Relaxed structures from a DFT study of interstitial O at the Σ5 (210)[001] symmetric tilt grain boundary in fluorite NiSi2

They can include metastable forms and reference structures, such as a clean host or a free molecule. Learned potentials proposed many of the starting structures, and made any amorphous part.

A periodic cell (Ni84OSi168), relaxed in r2SCAN with the first 42 atoms held:
253
Lattice="10.7722 0 0 5.3861 12.0437 0 0 0 25.7388" pbc="T T T"
Si 12.147 4.046 0.102
Si 4.014 4.057 0.12
Ni 2.696 5.966 0.09
Si 9.455 10.068 0.102
Si 12.093 10.079 0.12
Ni 10.775 11.988 0.09
Si 9.263 4.115 0.163
Si 6.57 10.136 0.163
Si 6.797 3.93 0.279
Si 14.876 9.952 0.279
Ni 10.621 0.058 0.409
Ni 7.928 6.08 0.409
Si 1.195 1.73 1.262
Si 4.316 1.717 1.298
Si 9.155 1.817 1.287
Si 12.395 7.739 1.298
Si 6.462 7.84 1.287
Si 9.274 7.751 1.262
Ni 6.696 1.787 1.36
Ni 4.003 7.809 1.36
Ni 10.716 3.628 1.915
Ni 8.023 9.65 1.915
Ni 5.268 3.761 1.99
Ni 13.347 9.783 1.99
Si 3.988 5.501 23.761
Si 6.817 5.533 23.784
Si 9.336 5.643 23.813
Si 12.13 5.596 23.805
Si 12.068 11.523 23.761
Si 9.437 11.618 23.805
Si 14.896 11.555 23.784
Si 6.643 11.665 23.813
Ni 5.478 3.757 24.126
Ni 10.667 3.772 24.136
Ni 7.974 9.794 24.136
Ni 13.557 9.779 24.126
Si 9.615 1.795 24.716
Si 6.922 7.817 24.716
Si 6.573 1.77 24.83
Si 3.88 7.792 24.83
Si 2.765 2.062 25.245
Si 10.844 8.084 25.245
Si 12.142 5.436 2.309
Si 3.986 5.639 2.287
Si 6.679 11.492 2.349
Si 9.45 11.46 2.295
Si 12.06 11.658 2.278
Si 6.723 5.468 2.421
Si 9.372 5.465 2.358
Si 14.8 11.49 2.417
Ni 2.709 1.197 3.014
Ni 10.782 7.221 3.01
Ni 8.144 1.208 3.212
Ni 5.462 7.23 3.215
Si 1.353 3.007 3.617
Si 6.712 2.984 3.595
Si 4.026 9.003 3.586
Si 9.418 9.015 3.638
Si 4.014 3.017 3.692
Si 9.445 3.011 3.708
Si 6.761 9.025 3.728
Si 12.097 9.032 3.686
Ni 2.665 4.854 4.147
Ni 10.737 10.869 4.127
Ni 8.1 4.824 4.197
Ni 5.412 10.851 4.184
Si 1.393 0.565 4.829
Si 4.035 0.585 4.827
Si 9.467 6.587 4.825
Si 12.108 6.612 4.823
Si 6.719 0.563 4.859
Si 9.463 0.563 4.879
Si 4.05 6.58 4.87
Si 6.768 6.58 4.897
Ni 10.842 2.378 5.427
Ni 5.376 2.364 5.487
Ni 8.139 8.373 5.49
Ni 13.475 8.377 5.474
Si 4.032 4.197 5.99
Si 6.748 4.162 5.993
Si 9.457 4.17 5.993
Si 12.155 4.192 5.992
Si 6.764 10.197 5.989
Si 9.462 10.21 5.978
Si 12.114 10.209 5.956
Si 14.83 10.185 5.976
Ni 10.797 5.96 6.627
Ni 8.117 11.971 6.643
Ni 13.456 11.959 6.646
Ni 5.4 5.938 6.665
Si 1.399 1.746 7.176
Si 9.446 1.719 7.16
Si 9.455 7.738 7.247
Si 4.063 1.734 7.292
Si 6.736 1.719 7.273
Si 4.061 7.744 7.27
Si 6.757 7.734 7.255
Si 12.164 7.741 7.269
Ni 5.423 9.572 7.74
Ni 10.807 9.564 7.722
Ni 8.12 3.526 7.755
Ni 2.709 3.563 7.777
Si 9.464 5.321 8.412
Si 12.128 5.337 8.428
Si 6.791 11.31 8.435
Si 9.474 11.337 8.416
Si 14.817 11.306 8.409
Si 4.091 5.3 8.486
Si 6.742 5.28 8.453
Si 12.137 11.327 8.459
Ni 10.805 1.078 8.86
Ni 8.095 7.079 9.027
Ni 5.402 1.079 9.08
Ni 13.506 7.085 9.064
Si 9.498 2.876 9.522
Si 9.475 8.914 9.515
Si 1.325 2.897 9.55
Si 6.787 2.887 9.635
Si 4.1 8.927 9.63
Si 6.757 8.92 9.574
Si 12.149 8.936 9.574
Si 4.024 2.926 9.653
Ni 10.792 4.713 10.244
Ni 13.479 10.697 10.209
Ni 5.435 4.658 10.264
Ni 8.189 10.692 10.254
Si 1.38 0.417 10.663
Si 9.451 0.41 10.655
Si 6.744 0.4 10.932
Si 4.103 0.51 10.902
Si 3.979 6.325 10.945
Si 9.389 6.497 10.869
Si 12.209 6.48 10.888
Si 6.903 6.27 10.957
Ni 5.461 8.055 11.202
Ni 10.774 8.232 11.235
Ni 2.561 2.204 11.28
Ni 8.226 2.198 11.263
O 5.415 11.938 11.564
Si 9.198 4.217 11.821
Si 9.961 10.281 11.888
Si 12.276 4.212 11.971
Si 7.634 9.841 12.295
Si 13.483 9.972 12.346
Si 5.317 3.935 12.374
Si 4.015 7.954 12.936
Ni 5.443 0.103 12.996
Si 4.043 1.963 13.002
Si 6.748 2.006 12.977
Ni 13.468 6.038 12.99
Si 6.814 7.752 12.984
Si 12.196 7.975 12.991
Si 9.455 2.014 13.142
Si 9.401 8.063 13.088
Si 1.35 2.117 13.241
Ni 8.261 5.954 13.318
Ni 10.789 0.239 13.677
Ni 9.453 10.255 14.135
Si 11.869 10.324 14.148
Si 9.728 4.207 14.15
Ni 12.147 4.228 14.238
Si 3.803 4.319 14.194
Si 6.825 4.342 14.17
Si 14.916 10.391 14.175
Si 6.687 10.424 14.279
Ni 10.891 8.296 14.828
Ni 5.417 8.429 14.751
Ni 2.88 2.316 14.923
Ni 8.026 2.488 14.875
Si 4.093 0.375 15.15
Si 6.689 0.598 15.19
Si 12.16 6.404 15.156
Si 3.991 6.637 15.176
Si 6.786 6.615 15.256
Si 9.45 6.589 15.309
Si 1.414 0.649 15.422
Si 9.358 0.655 15.374
Ni 5.355 4.899 15.92
Ni 13.419 10.852 15.914
Ni 10.695 4.814 16.106
Ni 8.013 10.838 16.082
Si 9.448 9.074 16.444
Si 12.139 3.059 16.498
Si 14.794 9.05 16.503
Si 9.385 3.036 16.641
Si 4.091 3.054 16.622
Si 6.68 3.078 16.578
Si 6.706 9.042 16.57
Si 12.113 9.039 16.565
Ni 5.4 1.169 17.031
Ni 13.467 7.206 17.008
Ni 10.746 1.225 17.143
Ni 8.063 7.236 17.065
Si 4.029 5.46 17.725
Si 6.697 5.473 17.726
Si 12.108 11.453 17.725
Si 14.772 11.476 17.715
Si 9.378 5.463 17.78
Si 12.116 5.463 17.758
Si 6.698 11.486 17.784
Si 9.416 11.476 17.753
Ni 5.323 9.674 18.342
Ni 2.697 3.668 18.385
Ni 8.004 3.668 18.401
Ni 10.761 9.675 18.362
Si 4.039 1.818 18.875
Si 6.699 1.811 18.884
Si 1.337 1.864 18.912
Si 9.388 1.853 18.922
Si 4.001 7.839 18.861
Si 12.116 7.847 18.859
Si 6.704 7.864 18.875
Si 9.408 7.878 18.869
Ni 8.057 0.043 19.515
Ni 5.359 6.075 19.518
Ni 10.762 6.095 19.544
Ni 2.686 0.071 19.554
Si 9.407 4.303 20.136
Si 6.709 10.318 20.112
Si 14.781 10.297 20.132
Si 4.023 4.27 20.178
Si 6.687 4.285 20.159
Si 12.106 4.287 20.164
Si 9.413 10.303 20.152
Si 12.093 10.286 20.16
Ni 8.043 8.485 20.628
Ni 13.446 8.454 20.636
Ni 5.367 2.428 20.652
Ni 10.741 2.473 20.66
Si 6.721 0.649 21.316
Si 1.339 0.711 21.345
Si 9.401 0.67 21.305
Si 4.027 6.68 21.317
Si 6.703 6.697 21.306
Si 9.418 6.734 21.338
Si 4.004 0.68 21.376
Si 12.082 6.708 21.37
Ni 8.066 4.938 21.909
Ni 10.754 10.928 21.949
Ni 5.375 10.951 21.896
Ni 2.675 4.913 21.955
Si 6.744 3.061 22.431
Si 9.385 3.109 22.425
Si 6.697 9.125 22.414
Si 14.82 9.084 22.424
Si 4.035 3.056 22.517
Si 12.081 3.094 22.521
Si 9.383 9.113 22.508
Si 12.118 9.078 22.511
Ni 2.653 1.311 23.139
Ni 8.068 1.269 23.113
Ni 5.373 7.294 23.115
Ni 10.732 7.335 23.135

A periodic cell (Ni84OSi168), relaxed in r2SCAN with the first 42 atoms held:
253
Lattice="10.7722 0 0 5.3861 12.0437 0 0 0 25.7388" pbc="T T T"
Si 12.147 4.046 0.102
Si 4.014 4.057 0.12
Ni 2.696 5.966 0.09
Si 9.455 10.068 0.102
Si 12.093 10.079 0.12
Ni 10.775 11.988 0.09
Si 9.263 4.115 0.163
Si 6.57 10.136 0.163
Si 6.797 3.93 0.279
Si 14.876 9.952 0.279
Ni 10.621 0.058 0.409
Ni 7.928 6.08 0.409
Si 1.195 1.73 1.262
Si 4.316 1.717 1.298
Si 9.155 1.817 1.287
Si 12.395 7.739 1.298
Si 6.462 7.84 1.287
Si 9.274 7.751 1.262
Ni 6.696 1.787 1.36
Ni 4.003 7.809 1.36
Ni 10.716 3.628 1.915
Ni 8.023 9.65 1.915
Ni 5.268 3.761 1.99
Ni 13.347 9.783 1.99
Si 3.988 5.501 23.761
Si 6.817 5.533 23.784
Si 9.336 5.643 23.813
Si 12.13 5.596 23.805
Si 12.068 11.523 23.761
Si 9.437 11.618 23.805
Si 14.896 11.555 23.784
Si 6.643 11.665 23.813
Ni 5.478 3.757 24.126
Ni 10.667 3.772 24.136
Ni 7.974 9.794 24.136
Ni 13.557 9.779 24.126
Si 9.615 1.795 24.716
Si 6.922 7.817 24.716
Si 6.573 1.77 24.83
Si 3.88 7.792 24.83
Si 2.765 2.062 25.245
Si 10.844 8.084 25.245
Si 12.136 5.444 2.301
Si 3.983 5.641 2.286
Si 9.447 11.462 2.306
Si 12.061 11.661 2.289
Si 6.719 5.473 2.421
Si 9.37 5.471 2.357
Si 6.676 11.491 2.357
Si 14.798 11.494 2.423
Ni 2.699 1.203 3.011
Ni 10.778 7.23 3.013
Ni 8.149 1.216 3.219
Ni 5.457 7.239 3.219
Si 6.713 2.991 3.593
Si 12.113 3.004 3.638
Si 9.418 9.03 3.642
Si 14.79 9.011 3.598
Si 4.006 3.023 3.684
Si 9.449 3.015 3.73
Si 6.757 9.038 3.73
Si 12.088 9.046 3.693
Ni 2.655 4.862 4.129
Ni 10.734 10.882 4.147
Ni 8.1 4.839 4.197
Ni 5.404 10.856 4.199
Si 1.383 0.577 4.83
Si 4.02 0.599 4.827
Si 9.462 6.607 4.832
Si 12.105 6.624 4.825
Si 6.724 0.574 4.87
Si 9.46 0.571 4.896
Si 4.027 6.597 4.865
Si 6.767 6.598 4.897
Ni 5.37 2.377 5.476
Ni 10.836 2.374 5.488
Ni 8.139 8.405 5.493
Ni 13.454 8.395 5.486
Si 4.019 4.211 5.97
Si 6.735 4.178 5.985
Si 9.454 4.192 5.998
Si 12.149 4.216 5.983
Si 6.748 10.215 6.011
Si 9.46 10.235 6.008
Si 12.104 10.229 5.99
Si 14.817 10.198 5.996
Ni 10.802 5.983 6.63
Ni 8.098 12.001 6.635
Ni 5.373 5.958 6.656
Ni 13.462 11.976 6.661
Si 9.442 1.719 7.229
Si 6.731 7.754 7.223
Si 9.471 7.775 7.245
Si 1.38 1.748 7.252
Si 6.729 1.736 7.26
Si 4.053 1.76 7.277
Si 4.033 7.768 7.286
Si 12.144 7.784 7.301
Ni 8.104 3.546 7.739
Ni 2.706 3.598 7.757
Ni 5.396 9.584 7.77
Ni 10.802 9.612 7.791
Si 6.73 5.301 8.43
Si 9.45 5.337 8.399
Si 12.123 5.367 8.431
Si 6.758 11.367 8.425
Si 9.431 11.384 8.435
Si 4.071 5.337 8.482
Si 14.801 11.34 8.463
Si 12.158 11.363 8.499
Ni 10.787 1.09 9.006
Ni 8.087 7.095 8.959
Ni 5.392 1.108 9.057
Ni 13.48 7.131 9.091
Si 9.449 2.903 9.527
Si 1.335 2.951 9.535
Si 6.778 8.918 9.517
Si 9.409 8.953 9.541
Si 6.767 2.919 9.612
Si 4.036 2.956 9.622
Si 4.077 8.961 9.682
Si 12.12 8.996 9.696
Ni 5.433 4.694 10.239
Ni 10.765 4.725 10.226
Ni 8.093 10.745 10.23
Ni 13.502 10.766 10.287
Si 9.325 6.481 10.847
Si 6.692 0.448 10.917
Si 9.522 0.42 10.899
Si 1.259 0.459 10.902
Si 4.079 0.502 10.876
Si 4.031 6.39 10.902
Si 6.849 6.374 10.879
Si 12.157 6.485 10.868
Ni 2.597 2.236 11.227
Ni 8.167 2.247 11.255
Ni 5.543 8.221 11.255
Ni 10.644 8.237 11.261
Si 9.21 4.216 11.84
Si 6.548 10.229 11.839
Si 12.239 4.176 11.937
Si 9.6 10.26 11.955
Si 5.308 3.95 12.354
Si 13.419 10.304 12.479
O 13.497 8.569 12.688
Ni 5.312 0.114 12.945
Ni 2.714 5.869 12.922
Si 9.544 1.923 13.036
Si 4.034 1.99 12.978
Si 6.702 1.974 12.971
Si 4.205 7.718 12.972
Si 12.003 7.724 12.987
Si 6.933 7.907 13.032
Si 1.363 2.078 13.165
Si 9.337 8.125 13.159
Ni 0.217 0.089 13.269
Ni 8.254 5.909 13.352
Si 6.854 4.279 14.135
Si 7.002 10.257 14.146
Si 15.086 10.419 14.15
Si 9.722 4.17 14.157
Ni 12.131 4.177 14.237
Si 3.792 4.252 14.202
Ni 9.431 10.268 14.224
Si 11.76 10.386 14.165
Ni 8.115 2.383 14.8
Ni 10.898 8.286 14.85
Ni 5.45 8.433 14.77
Ni 2.839 2.266 14.895
Si 12.195 6.371 15.134
Si 4.097 0.38 15.174
Si 6.703 0.571 15.194
Si 4.017 6.595 15.187
Si 6.807 6.576 15.238
Si 1.385 0.564 15.32
Si 9.489 0.569 15.255
Si 9.441 6.577 15.315
Ni 5.378 4.835 15.889
Ni 13.471 10.847 15.895
Ni 10.704 4.813 16.095
Ni 8.005 10.819 16.102
Si 1.368 3.034 16.479
Si 6.735 3.023 16.528
Si 4.043 9.034 16.505
Si 9.451 9.049 16.466
Si 12.161 9.022 16.548
Si 4.084 3.006 16.591
Si 9.398 3.012 16.609
Si 6.706 9.025 16.608
Ni 5.424 1.16 17.026
Ni 13.497 7.164 17.007
Ni 10.757 1.192 17.078
Ni 8.06 7.209 17.084
Si 4.054 5.416 17.717
Si 6.702 5.441 17.712
Si 12.145 11.443 17.706
Si 9.432 11.465 17.749
Si 14.778 11.465 17.713
Si 9.391 5.448 17.777
Si 12.127 5.437 17.757
Si 6.695 11.464 17.78
Ni 10.79 9.668 18.35
Ni 2.708 3.638 18.37
Ni 8.018 3.643 18.375
Ni 5.319 9.663 18.37
Si 12.134 7.83 18.847
Si 1.341 1.838 18.875
Si 4.055 1.8 18.869
Si 6.708 1.798 18.88
Si 9.403 1.823 18.885
Si 4.008 7.821 18.863
Si 6.707 7.849 18.884
Si 9.423 7.866 18.871
Ni 8.063 0.033 19.519
Ni 2.693 0.055 19.547
Ni 5.367 6.055 19.513
Ni 10.775 6.082 19.543
Si 6.703 4.268 20.143
Si 9.412 4.291 20.121
Si 6.714 10.309 20.118
Si 9.429 10.293 20.145
Si 14.782 10.288 20.142
Si 4.023 4.255 20.171
Si 12.118 4.273 20.153
Si 12.101 10.277 20.161
Ni 5.373 2.421 20.648
Ni 10.747 2.456 20.631
Ni 13.45 8.441 20.639
Ni 8.056 8.478 20.63
Si 6.728 0.644 21.313
Si 1.348 0.701 21.338
Si 9.404 0.663 21.303
Si 4.032 6.667 21.311
Si 6.71 6.687 21.299
Si 9.428 6.725 21.336
Si 4.005 0.675 21.372
Si 12.085 6.699 21.371
Ni 8.072 4.928 21.902
Ni 5.38 10.948 21.903
Ni 10.757 10.925 21.95
Ni 2.676 4.905 21.953
Si 6.745 3.058 22.429
Si 9.395 3.099 22.412
Si 6.703 9.121 22.412
Si 14.822 9.079 22.425
Si 4.04 3.051 22.513
Si 12.08 3.087 22.511
Si 9.386 9.11 22.51
Si 12.12 9.073 22.509
Ni 2.654 1.31 23.137
Ni 8.07 1.27 23.113
Ni 5.377 7.291 23.111
Ni 10.733 7.332 23.137

A periodic cell (Ni84OSi168), relaxed in r2SCAN with the first 42 atoms held:
253
Lattice="10.7722 0 0 5.3861 12.0437 0 0 0 25.7388" pbc="T T T"
Si 12.147 4.046 0.102
Si 4.014 4.057 0.12
Ni 2.696 5.966 0.09
Si 9.455 10.068 0.102
Si 12.093 10.079 0.12
Ni 10.775 11.988 0.09
Si 9.263 4.115 0.163
Si 6.57 10.136 0.163
Si 6.797 3.93 0.279
Si 14.876 9.952 0.279
Ni 10.621 0.058 0.409
Ni 7.928 6.08 0.409
Si 1.195 1.73 1.262
Si 4.316 1.717 1.298
Si 9.155 1.817 1.287
Si 12.395 7.739 1.298
Si 6.462 7.84 1.287
Si 9.274 7.751 1.262
Ni 6.696 1.787 1.36
Ni 4.003 7.809 1.36
Ni 10.716 3.628 1.915
Ni 8.023 9.65 1.915
Ni 5.268 3.761 1.99
Ni 13.347 9.783 1.99
Si 3.988 5.501 23.761
Si 6.817 5.533 23.784
Si 9.336 5.643 23.813
Si 12.13 5.596 23.805
Si 12.068 11.523 23.761
Si 9.437 11.618 23.805
Si 14.896 11.555 23.784
Si 6.643 11.665 23.813
Ni 5.478 3.757 24.126
Ni 10.667 3.772 24.136
Ni 7.974 9.794 24.136
Ni 13.557 9.779 24.126
Si 9.615 1.795 24.716
Si 6.922 7.817 24.716
Si 6.573 1.77 24.83
Si 3.88 7.792 24.83
Si 2.765 2.062 25.245
Si 10.844 8.084 25.245
Si 12.135 5.444 2.298
Si 3.979 5.637 2.284
Si 9.442 11.466 2.298
Si 12.06 11.662 2.287
Si 6.717 5.472 2.418
Si 9.367 5.471 2.354
Si 6.675 11.491 2.357
Si 14.795 11.496 2.421
Ni 2.695 1.205 3.012
Ni 10.776 7.229 3.008
Ni 8.147 1.217 3.217
Ni 5.45 7.234 3.214
Si 6.708 2.989 3.594
Si 12.104 3.001 3.646
Si 9.415 9.03 3.633
Si 14.79 9.012 3.592
Si 4.003 3.024 3.683
Si 9.448 3.012 3.733
Si 6.745 9.039 3.719
Si 12.079 9.05 3.683
Ni 2.649 4.859 4.129
Ni 10.726 10.889 4.136
Ni 8.096 4.835 4.192
Ni 5.401 10.858 4.195
Si 1.374 0.582 4.83
Si 4.011 0.603 4.829
Si 9.454 6.605 4.821
Si 12.101 6.622 4.814
Si 6.718 0.579 4.866
Si 9.454 0.572 4.899
Si 4.018 6.596 4.86
Si 6.757 6.59 4.889
Ni 5.364 2.377 5.476
Ni 10.825 2.368 5.505
Ni 8.124 8.402 5.47
Ni 13.446 8.402 5.471
Si 4.004 4.204 5.976
Si 6.73 4.178 5.984
Si 9.443 4.191 5.999
Si 12.142 4.212 5.983
Si 6.744 10.216 6.002
Si 9.435 10.242 5.979
Si 12.096 10.238 5.971
Si 14.806 10.203 5.989
Ni 10.794 5.979 6.615
Ni 8.082 12.006 6.639
Ni 5.358 5.952 6.651
Ni 13.454 11.982 6.657
Si 6.716 7.754 7.2
Si 9.46 7.772 7.213
Si 1.35 1.738 7.282
Si 6.723 1.744 7.264
Si 9.43 1.718 7.254
Si 4.043 1.764 7.277
Si 4.026 7.769 7.267
Si 12.127 7.78 7.263
Ni 8.094 3.557 7.746
Ni 10.771 9.617 7.74
Ni 2.684 3.584 7.766
Ni 5.388 9.586 7.753
Si 6.715 5.309 8.429
Si 9.447 5.344 8.392
Si 12.112 5.366 8.424
Si 6.728 11.379 8.423
Si 9.42 11.396 8.428
Si 4.056 5.332 8.481
Si 14.781 11.329 8.47
Si 12.136 11.362 8.473
Ni 8.082 7.112 8.925
Ni 5.386 1.112 9.057
Ni 10.743 1.073 9.061
Ni 13.466 7.133 9.056
Si 9.438 2.917 9.541
Si 6.774 8.935 9.49
Si 9.374 8.992 9.497
Si 6.767 2.921 9.627
Si 4.028 2.963 9.628
Si 12.082 2.951 9.556
Si 12.085 8.966 9.596
Si 4.078 8.941 9.67
Ni 5.418 4.698 10.243
Ni 10.761 4.745 10.227
Ni 13.451 10.71 10.249
Ni 8.065 10.78 10.222
Si 9.31 6.486 10.814
Si 6.716 0.448 10.9
Si 1.261 0.488 10.924
Si 4.066 0.524 10.872
Si 6.859 6.357 10.852
Si 4.023 6.455 10.894
Si 12.144 6.536 10.856
Si 9.497 0.311 11.013
Ni 5.577 8.197 11.218
Ni 10.591 8.287 11.204
Ni 8.179 2.237 11.274
Ni 2.593 2.28 11.251
Si 9.194 4.244 11.84
Si 6.554 10.208 11.835
Si 12.283 4.27 11.947
Si 9.51 10.263 11.961
Si 12.823 9.892 12.227
Si 5.313 3.976 12.368
Ni 5.322 0.067 12.885
Ni 13.486 6.143 12.943
Si 9.604 1.919 13.022
Si 4.056 1.984 12.983
Si 6.68 1.974 12.969
Si 4.266 7.83 13.013
Si 11.954 7.835 12.975
Si 6.907 7.909 13.038
Si 1.288 2.103 13.148
O 14.34 9.428 13.091
Si 9.392 8.102 13.168
Ni 5.547 11.972 13.259
Ni 8.262 5.984 13.401
Si 9.746 4.213 14.141
Si 6.887 4.298 14.131
Si 7.058 10.202 14.141
Si 3.768 4.324 14.163
Ni 12.173 4.266 14.214
Ni 9.459 10.271 14.237
Si 15.158 10.299 14.321
Si 11.768 10.387 14.258
Ni 8.145 2.401 14.771
Ni 2.815 2.277 14.86
Ni 10.869 8.294 14.909
Ni 5.585 8.385 14.876
Si 4.105 0.39 15.166
Si 6.731 0.603 15.201
Si 9.493 0.58 15.213
Si 12.193 6.42 15.185
Si 4.054 6.619 15.207
Si 1.376 0.556 15.291
Si 6.857 6.542 15.297
Si 9.453 6.57 15.361
Ni 5.387 4.816 15.888
Ni 13.499 10.853 15.877
Ni 10.731 4.799 16.1
Ni 8.02 10.84 16.104
Si 1.382 3.026 16.479
Si 6.754 3.021 16.515
Si 4.08 9.023 16.529
Si 9.439 9.052 16.508
Si 4.077 3 16.567
Si 9.412 3.012 16.6
Si 12.184 9.022 16.565
Si 6.784 9.021 16.676
Ni 5.438 1.166 17.018
Ni 13.526 7.18 17.027
Ni 10.757 1.187 17.066
Ni 8.098 7.183 17.154
Si 4.07 5.409 17.716
Si 6.706 5.43 17.724
Si 12.154 11.44 17.701
Si 14.793 11.458 17.715
Si 9.426 5.427 17.796
Si 12.146 5.443 17.76
Si 6.701 11.472 17.777
Si 9.452 11.471 17.75
Ni 2.716 3.638 18.368
Ni 8.029 3.638 18.372
Ni 5.338 9.662 18.386
Ni 10.802 9.664 18.361
Si 1.346 1.838 18.867
Si 4.067 1.805 18.858
Si 6.716 1.799 18.876
Si 9.409 1.819 18.877
Si 4.027 7.817 18.89
Si 6.718 7.836 18.914
Si 12.148 7.828 18.862
Si 9.451 7.859 18.908
Ni 8.069 0.028 19.514
Ni 2.704 0.059 19.541
Ni 5.372 6.044 19.526
Ni 10.802 6.075 19.56
Si 6.713 4.26 20.144
Si 9.423 4.288 20.123
Si 6.729 10.315 20.128
Si 9.434 10.294 20.149
Si 14.79 10.287 20.147
Si 4.027 4.249 20.174
Si 12.132 4.262 20.157
Si 12.11 10.277 20.168
Ni 5.379 2.418 20.646
Ni 10.752 2.449 20.627
Ni 8.064 8.481 20.647
Ni 13.458 8.442 20.651
Si 6.733 0.642 21.311
Si 1.354 0.7 21.336
Si 9.406 0.662 21.301
Si 4.035 6.661 21.318
Si 6.717 6.684 21.307
Si 9.436 6.722 21.34
Si 4.01 0.676 21.372
Si 12.099 6.696 21.383
Ni 8.079 4.926 21.902
Ni 5.384 10.951 21.906
Ni 2.682 4.897 21.959
Ni 10.759 10.926 21.952
Si 6.748 3.058 22.429
Si 9.4 3.096 22.411
Si 6.705 9.122 22.418
Si 14.829 9.082 22.431
Si 4.046 3.046 22.513
Si 12.081 3.084 22.512
Si 9.392 9.112 22.518
Si 12.121 9.073 22.513
Ni 2.656 1.309 23.137
Ni 8.071 1.269 23.112
Ni 5.378 7.29 23.112
Ni 10.735 7.332 23.139
